Relaxed structures: P42/nmc Zn3P2(001) on F-43m ZnSe(100)

1 cell of Zn3P2(001) on 4 of ZnSe(100), with [100] along [01-1]; the film is strained by −0.2% and −0.2% in the plane and +0.2% along its normal. The learned potential PET-MAD placed the film on the substrate, for up to three pairs of terminations. DFT then relaxed up to 6 Å on each side of the interface, with the rest of the substrate held and the rest of the film rigid, and the same atoms of each slab alone.

The interface (32 P, 28 Se and 76 Zn atoms), relaxed in r2SCAN+rVV10:
136
Lattice="0 7.9828 0 -7.9828 0 0 0 0 56" pbc="T T F"
Se -0.01 1.993 6.604
Se -4.001 5.985 6.604
Zn -0.003 0.492 8.33
Zn -0.001 3.499 8.327
Zn -3.995 4.484 8.33
Zn -3.992 7.491 8.327
Se -5.989 0.002 9.648
Se -1.997 3.993 9.648
Se -2.001 0.002 9.651
Se -5.992 3.994 9.651
Zn -5.965 1.998 11.078
Zn -2.016 1.999 11.079
Zn -6.007 5.99 11.079
Zn -1.974 5.989 11.078
Se -3.991 1.996 12.484
Se 0 1.996 12.484
Se -3.991 5.987 12.484
Se 0 5.987 12.484
Zn -3.991 0 13.895
Zn 0 0 13.895
Zn -3.991 3.991 13.895
Zn 0 3.991 13.895
Se -5.987 0 15.307
Se -1.996 0 15.307
Se -5.987 3.991 15.307
Se -1.996 3.991 15.307
Zn -5.987 1.996 16.718
Zn -1.996 1.996 16.718
Zn -5.987 5.987 16.718
Zn -1.996 5.987 16.718
Se -3.991 1.996 18.129
Se 0 1.996 18.129
Se -3.991 5.987 18.129
Se 0 5.987 18.129
Zn -3.991 0 19.54
Zn 0 0 19.54
Zn -3.991 3.991 19.54
Zn 0 3.991 19.54
Se -5.986 3.985 20.948
Se -1.994 4.002 20.926
Se -5.987 7.976 20.948
Se -1.994 0.007 20.957
Zn -2.018 2.029 22.344
Zn -5.941 1.981 22.357
Zn -5.989 5.985 22.358
Zn -1.991 5.976 22.351
Se -7.976 2.048 23.72
Se -3.987 5.949 23.741
Se -3.974 2.026 23.788
Se 0.001 5.949 23.778
Zn -0.25 0.054 25.024
Zn -3.758 7.948 25.088
Zn -7.961 3.93 25.29
Zn -4.073 4.026 25.275
Se -5.973 0.167 26.446
Se -2.02 3.886 26.596
P -5.99 4.045 26.601
P -1.95 7.891 26.61
Zn -7.092 6.129 27.111
Zn -1.846 5.902 27.949
Zn -1.899 1.852 27.994
Zn -3.97 7.855 27.983
Zn -6.043 2.156 28.066
Zn -5.646 4.932 28.78
P -7.97 1.876 29.375
P -3.956 1.907 29.361
P -7.823 5.902 29.399
P -3.746 5.991 29.488
Zn -7.42 7.92 30.501
Zn -7.659 3.825 30.595
Zn -4.118 0.01 30.824
Zn -4.026 3.822 30.786
Zn -1.792 1.843 31.014
Zn -1.81 5.923 31.057
P -5.925 3.908 32.208
P -1.931 3.879 32.169
P -5.928 7.897 32.302
P -1.925 7.887 32.278
Zn -5.928 1.936 33.422
Zn -5.928 5.875 33.422
Zn -3.672 3.905 33.772
Zn -0.2 3.905 33.772
Zn -3.671 7.897 33.873
Zn -0.202 7.897 33.873
P -7.893 1.94 35.082
P -3.962 1.94 35.082
P -7.893 5.871 35.082
P -3.962 5.871 35.082
Zn -1.936 1.649 36.291
Zn -1.936 6.162 36.291
Zn -5.928 1.65 36.392
Zn -5.928 6.161 36.392
Zn -7.897 3.905 36.742
Zn -3.958 3.905 36.742
P -1.936 3.905 37.862
P -1.936 7.897 37.876
P -5.928 3.905 37.953
P -5.928 7.897 37.968
Zn -7.949 7.897 39.088
Zn -3.906 7.897 39.088
Zn -1.936 2.169 39.438
Zn -1.936 5.642 39.438
Zn -5.928 2.171 39.538
Zn -5.928 5.64 39.538
P -7.954 1.879 40.748
P -3.901 1.879 40.748
P -7.954 5.932 40.748
P -3.901 5.932 40.748
Zn -7.662 3.905 41.957
Zn -4.193 3.905 41.957
Zn -7.664 7.897 42.058
Zn -4.191 7.897 42.058
Zn -1.936 1.884 42.407
Zn -1.936 5.927 42.407
P -5.928 3.905 43.542
P -1.936 3.905 43.528
P -5.928 7.897 43.633
P -1.936 7.897 43.619
Zn -5.923 1.934 44.739
Zn -5.921 5.876 44.737
Zn -3.7 3.901 45.105
Zn -0.169 3.905 45.104
Zn -3.674 7.904 45.181
Zn -0.19 7.903 45.172
P -7.876 1.894 46.407
P -3.981 1.896 46.413
P -7.877 5.92 46.401
P -3.979 5.92 46.402
Zn -1.935 2.342 47.46
Zn -1.938 5.485 47.456
Zn -5.933 2.285 47.664
Zn -5.929 5.538 47.658
Zn -7.902 3.936 48.307
Zn -3.959 3.921 48.306
P -1.939 3.909 49.305
P -5.932 3.908 49.441

The strained slab of P42/nmc Zn3P2(001) alone (32 P and 48 Zn atoms), relaxed in r2SCAN+rVV10:
80
Lattice="0 7.9828 0 -7.9828 0 0 0 0 38.4" pbc="T T F"
P -1.845 7.86 7.656
Zn -3.964 7.316 7.834
P -6.058 7.954 7.877
Zn -7.944 6.818 8.37
Zn -1.94 1.378 9.466
Zn -2.092 6.378 9.607
Zn -5.926 1.403 9.745
Zn -5.84 6.497 9.822
P -3.866 1.879 10.684
P -0.011 1.929 10.659
P -7.969 5.904 10.719
P -3.92 5.821 10.838
Zn -7.635 3.878 11.868
Zn -4.165 3.789 11.978
Zn -4.14 7.912 12.037
Zn -7.685 7.957 11.997
Zn -1.883 1.924 12.373
Zn -1.942 5.934 12.474
P -5.953 3.897 13.512
P -1.933 3.911 13.533
P -5.932 7.892 13.605
P -1.927 7.938 13.59
Zn -5.932 1.931 14.726
Zn -5.932 5.871 14.726
Zn -3.677 3.901 15.075
Zn -0.205 3.901 15.075
Zn -3.676 7.892 15.176
Zn -0.206 7.892 15.176
P -7.898 1.936 16.386
P -3.967 1.936 16.386
P -7.898 5.866 16.386
P -3.967 5.866 16.386
Zn -1.941 1.644 17.595
Zn -1.941 6.157 17.595
Zn -5.932 1.646 17.696
Zn -5.932 6.156 17.696
Zn -7.902 3.901 18.045
Zn -3.962 3.901 18.045
P -1.941 3.901 19.166
P -1.941 7.892 19.18
P -5.932 3.901 19.257
P -5.932 7.892 19.271
Zn -7.954 7.892 20.391
Zn -3.911 7.892 20.391
Zn -1.941 2.164 20.741
Zn -1.941 5.637 20.741
Zn -5.932 2.166 20.842
Zn -5.932 5.635 20.842
P -7.958 1.875 22.051
P -3.906 1.875 22.051
P -7.958 5.927 22.051
P -3.906 5.927 22.051
Zn -7.667 3.901 23.26
Zn -4.198 3.901 23.26
Zn -7.669 7.892 23.361
Zn -4.196 7.892 23.361
Zn -1.941 1.879 23.711
Zn -1.941 5.922 23.711
P -5.932 3.901 24.846
P -1.941 3.901 24.831
P -5.932 7.892 24.937
P -1.941 7.892 24.922
Zn -5.928 1.929 26.043
Zn -5.926 5.871 26.041
Zn -3.705 3.897 26.409
Zn -0.173 3.9 26.408
Zn -3.679 7.899 26.484
Zn -0.195 7.898 26.476
P -7.881 1.89 27.711
P -3.986 1.891 27.716
P -7.882 5.916 27.705
P -3.984 5.915 27.706
Zn -1.94 2.337 28.764
Zn -1.942 5.48 28.76
Zn -5.937 2.28 28.968
Zn -5.934 5.533 28.961
Zn -7.907 3.931 29.61
Zn -3.964 3.917 29.609
P -1.943 3.904 30.609
P -5.936 3.904 30.744

The interface (32 P, 28 Se and 76 Zn atoms), relaxed in r2SCAN+rVV10:
136
Lattice="0 7.9828 0 -7.9828 0 0 0 0 57.6" pbc="T T F"
Zn -5.993 2.002 7.209
Zn -2.001 5.994 7.209
Se -3.754 1.996 7.328
Se -0.246 1.997 7.332
Se -7.745 5.988 7.328
Se -4.238 5.988 7.332
Zn -3.996 0.002 8.795
Zn -0.004 0 8.794
Zn -3.995 3.991 8.794
Zn -0.005 3.993 8.795
Se -5.991 0.011 10.224
Se -5.992 3.98 10.223
Se -2 4.002 10.224
Se -2.001 7.972 10.223
Zn -5.987 1.996 11.635
Zn -1.996 1.996 11.635
Zn -5.987 5.987 11.635
Zn -1.996 5.987 11.635
Se -3.991 1.996 13.046
Se 0 1.996 13.046
Se -3.991 5.987 13.046
Se 0 5.987 13.046
Zn -3.991 0 14.458
Zn 0 0 14.458
Zn -3.991 3.991 14.458
Zn 0 3.991 14.458
Se -5.987 0 15.869
Se -1.996 0 15.869
Se -5.987 3.991 15.869
Se -1.996 3.991 15.869
Zn -5.987 1.996 17.28
Zn -1.996 1.996 17.28
Zn -5.987 5.987 17.28
Zn -1.996 5.987 17.28
Se -3.991 1.996 18.691
Se 0 1.996 18.691
Se -3.991 5.987 18.691
Se 0 5.987 18.691
Zn -3.997 0.004 20.097
Zn -7.967 3.997 20.088
Zn -3.985 3.985 20.103
Zn -7.98 7.976 20.104
Se -2.001 0.065 21.508
Se -5.986 3.944 21.504
Se -1.973 4.059 21.497
Se -5.983 7.935 21.513
Zn -6.055 1.946 22.923
Zn -1.851 2.091 22.895
Zn -5.921 5.926 22.924
Zn -2.09 6.071 22.902
Se -3.962 2.069 24.282
Se 0 6.03 24.325
Se -0.021 1.752 24.419
Se -3.95 5.74 24.399
Zn -4.326 7.895 25.21
Zn -7.634 3.885 25.306
Zn -5.378 2.555 26.234
Zn -6.484 6.491 26.244
P -5.749 0.471 27.096
P -6.187 4.438 27.191
Zn -7.502 0.266 28.705
Zn -4.216 0.217 28.798
Zn -4.475 4.238 28.909
Zn -7.632 4.211 29.012
P -3.881 2.231 29.875
P -0.005 2.158 29.918
P -3.88 6.231 29.896
P -7.98 6.315 29.876
Zn -5.93 2.444 31.115
Zn -5.944 6.025 31.108
Zn -1.966 2.523 31.176
Zn -1.94 5.947 31.164
Zn -3.99 0.224 31.61
Zn -0.045 0.227 31.622
P -6.003 0.248 32.707
P -5.948 4.24 32.684
P -2.02 0.249 32.785
P -1.956 4.241 32.789
Zn -7.917 4.241 33.91
Zn -3.977 4.241 33.91
Zn -5.947 1.986 34.259
Zn -5.947 6.496 34.259
Zn -1.956 1.984 34.36
Zn -1.956 6.498 34.36
P -7.912 2.276 35.57
P -3.982 2.276 35.57
P -7.912 6.206 35.57
P -3.982 6.206 35.57
Zn -3.69 0.25 36.779
Zn -0.221 0.25 36.779
Zn -3.692 4.241 36.88
Zn -0.219 4.241 36.88
Zn -5.947 2.271 37.229
Zn -5.947 6.211 37.229
P -5.947 0.25 38.35
P -1.956 0.25 38.364
P -5.947 4.241 38.441
P -1.956 4.241 38.455
Zn -1.956 2.219 39.576
Zn -1.956 6.263 39.576
Zn -7.683 0.25 39.925
Zn -4.211 0.25 39.925
Zn -7.682 4.241 40.026
Zn -4.212 4.241 40.026
P -7.973 2.215 41.235
P -3.921 2.215 41.235
P -7.973 6.267 41.235
P -3.921 6.267 41.235
Zn -5.947 2.506 42.444
Zn -5.947 5.976 42.444
Zn -1.956 2.505 42.545
Zn -1.956 5.977 42.545
Zn -7.969 0.25 42.895
Zn -3.926 0.25 42.895
P -5.947 0.25 44.015
P -5.947 4.241 44.03
P -1.956 0.25 44.106
P -1.956 4.241 44.121
Zn -7.917 4.228 45.193
Zn -3.977 4.227 45.193
Zn -5.937 1.968 45.639
Zn -5.948 6.502 45.624
Zn -1.947 2.039 45.666
Zn -1.957 6.437 45.66
P -7.89 2.304 46.909
P -3.984 2.322 46.907
P -7.897 6.17 46.898
P -3.997 6.168 46.897
Zn -3.597 0.25 47.78
Zn -0.334 0.243 47.794
Zn -0.322 4.239 48.077
Zn -3.565 4.251 48.087
P -1.976 0.254 49.511
P -1.933 4.248 49.783
Zn -1.999 2.199 50.425
Zn -1.999 6.293 50.432

The strained slab of P42/nmc Zn3P2(001) alone (32 P and 48 Zn atoms), relaxed in r2SCAN+rVV10:
80
Lattice="0 7.9828 0 -7.9828 0 0 0 0 38.4" pbc="T T F"
Zn -5.995 2.3 7.149
Zn -5.996 6.186 7.152
P -5.909 0.252 7.783
P -5.985 4.242 8.061
Zn -7.535 0.254 9.497
Zn -4.311 0.251 9.513
Zn -7.58 4.235 9.815
Zn -4.356 4.234 9.788
P -3.899 2.182 10.694
P -0.011 2.167 10.697
P -3.898 6.294 10.684
P -0.007 6.312 10.687
Zn -5.947 2.432 11.922
Zn -5.945 6.035 11.914
Zn -1.956 2.491 11.982
Zn -1.954 5.966 11.964
Zn -7.98 0.229 12.42
Zn -3.94 0.229 12.416
P -5.959 0.247 13.506
P -5.947 4.239 13.473
P -1.97 0.247 13.588
P -1.956 4.239 13.58
Zn -7.917 4.239 14.7
Zn -3.977 4.239 14.7
Zn -5.947 1.984 15.05
Zn -5.947 6.494 15.05
Zn -1.956 1.982 15.151
Zn -1.956 6.496 15.151
P -7.912 2.273 16.36
P -3.982 2.273 16.36
P -7.912 6.204 16.36
P -3.982 6.204 16.36
Zn -3.691 0.247 17.569
Zn -0.221 0.247 17.569
Zn -3.692 4.239 17.67
Zn -0.22 4.239 17.67
Zn -5.947 2.269 18.02
Zn -5.947 6.209 18.02
P -5.947 0.247 19.14
P -1.956 0.247 19.154
P -5.947 4.239 19.231
P -1.956 4.239 19.246
Zn -1.956 2.217 20.366
Zn -1.956 6.26 20.366
Zn -7.684 0.247 20.716
Zn -4.211 0.247 20.716
Zn -7.682 4.239 20.817
Zn -4.213 4.239 20.817
P -7.973 2.213 22.026
P -3.921 2.213 22.026
P -7.973 6.265 22.026
P -3.921 6.265 22.026
Zn -5.947 2.504 23.235
Zn -5.947 5.973 23.235
Zn -1.956 2.502 23.336
Zn -1.956 5.975 23.336
Zn -7.969 0.247 23.686
Zn -3.926 0.247 23.686
P -5.947 0.247 24.806
P -5.947 4.239 24.82
P -1.956 0.247 24.897
P -1.956 4.239 24.911
Zn -7.917 4.226 25.984
Zn -3.977 4.225 25.983
Zn -5.938 1.965 26.43
Zn -5.948 6.5 26.415
Zn -1.947 2.037 26.457
Zn -1.957 6.434 26.451
P -7.89 2.302 27.699
P -3.984 2.32 27.697
P -7.897 6.168 27.689
P -3.998 6.166 27.688
Zn -3.597 0.248 28.57
Zn -0.335 0.24 28.585
Zn -3.565 4.249 28.878
Zn -0.323 4.237 28.867
P -1.976 0.252 30.301
P -1.934 4.246 30.574
Zn -1.999 2.197 31.216
Zn -1.999 6.291 31.223

The interface (32 P, 28 Se and 76 Zn atoms), relaxed in r2SCAN+rVV10:
136
Lattice="0 7.9828 0 -7.9828 0 0 0 0 57.6" pbc="T T F"
Se -0.01 1.993 6.691
Se -4.001 5.985 6.691
Zn -0.003 0.492 8.417
Zn -0.001 3.499 8.414
Zn -3.995 4.484 8.417
Zn -3.992 7.491 8.414
Se -5.989 0.002 9.734
Se -2.001 0.002 9.737
Se -5.992 3.994 9.737
Se -1.997 3.993 9.734
Zn -5.965 1.998 11.164
Zn -2.016 1.999 11.166
Zn -6.007 5.99 11.166
Zn -1.974 5.989 11.164
Se -3.991 1.996 12.571
Se 0 1.996 12.571
Se -3.991 5.987 12.571
Se 0 5.987 12.571
Zn -3.991 0 13.982
Zn 0 0 13.982
Zn -3.991 3.991 13.982
Zn 0 3.991 13.982
Se -5.987 0 15.393
Se -1.996 0 15.393
Se -5.987 3.991 15.393
Se -1.996 3.991 15.393
Zn -5.987 1.996 16.804
Zn -1.996 1.996 16.804
Zn -5.987 5.987 16.804
Zn -1.996 5.987 16.804
Se -3.991 1.996 18.216
Se 0 1.996 18.216
Se -3.991 5.987 18.216
Se 0 5.987 18.216
Zn -3.991 0 19.627
Zn 0 0 19.627
Zn -3.991 3.991 19.627
Zn 0 3.991 19.627
Se -6.002 0.013 21.044
Se -2.007 0.015 21.036
Se -2.007 3.971 21.039
Se -6.002 3.99 21.055
Zn -2.055 5.982 22.411
Zn -6.04 1.994 22.482
Zn -2.055 1.993 22.483
Zn -6.042 6.003 22.456
Se -4.03 5.993 23.829
Se -0.086 6.013 23.84
Se -4.051 1.982 23.911
Se -0.061 2.011 23.925
Zn -4.194 4.043 25.295
Zn -0.111 4.08 25.338
Zn -3.941 7.919 25.328
Zn -0.369 7.948 25.304
Zn -6.147 1.975 26.565
P -6.123 4.178 26.616
Se -2.152 4.022 26.734
Se -6.098 7.661 26.682
P -2.146 0.014 26.786
Zn -1.768 1.943 27.924
Zn -1.738 6.087 27.942
Zn -5.408 4.055 28.78
Zn -5.293 7.969 28.98
P -5.032 2.069 29.98
P -1.005 2.141 30.094
P -4.996 5.947 30.064
P -0.991 5.891 30.113
Zn -1.164 0.029 30.938
Zn -6.937 1.816 31.316
Zn -3.11 1.927 31.274
Zn -3.067 6.104 31.331
Zn -6.94 6.225 31.327
Zn -1.107 4.008 31.587
Zn -5.143 4.043 31.827
P -3.063 0.04 32.836
P -7.16 4.005 32.948
P -3.09 4.005 32.885
P -7.058 0.022 32.958
Zn -5.037 0.022 34.079
Zn -1.097 0.022 34.079
Zn -3.067 2.278 34.428
Zn -3.067 5.75 34.428
Zn -7.058 2.279 34.529
Zn -7.058 5.748 34.529
P -5.032 1.988 35.738
P -1.101 1.988 35.738
P -5.032 6.04 35.738
P -1.101 6.04 35.738
Zn -5.324 4.014 36.947
Zn -0.81 4.014 36.947
Zn -5.322 0.022 37.048
Zn -0.812 0.022 37.048
Zn -3.067 1.992 37.398
Zn -3.067 6.035 37.398
P -7.058 4.014 38.533
P -3.067 4.014 38.518
P -7.058 0.022 38.624
P -3.067 0.022 38.61
Zn -7.058 2.044 39.744
Zn -7.058 5.984 39.744
Zn -4.803 4.014 40.094
Zn -1.331 4.014 40.094
Zn -4.801 0.022 40.195
Zn -1.332 0.022 40.195
P -5.093 2.049 41.404
P -1.041 2.049 41.404
P -5.093 5.979 41.404
P -1.041 5.979 41.404
Zn -3.067 1.757 42.613
Zn -3.067 6.271 42.613
Zn -7.058 1.759 42.714
Zn -7.058 6.269 42.714
Zn -5.088 4.014 43.064
Zn -1.045 4.014 43.064
P -3.067 0.022 44.199
P -3.067 4.014 44.184
P -7.058 0.022 44.29
P -7.058 4.014 44.275
Zn -5.036 0.01 45.362
Zn -1.097 0.009 45.361
Zn -7.06 2.218 45.829
Zn -3.068 2.284 45.793
Zn -3.057 5.732 45.808
Zn -7.049 5.804 45.835
P -1.117 1.95 47.066
P -5.017 1.951 47.067
P -5.01 6.068 47.077
P -1.104 6.086 47.075
Zn -0.717 4.014 47.949
Zn -5.437 4.007 47.963
Zn -5.425 0.021 48.245
Zn -0.685 0.032 48.256
P -7.078 4.018 49.68
P -7.036 0.029 49.952
Zn -7.101 2.075 50.601
Zn -7.101 5.963 50.594
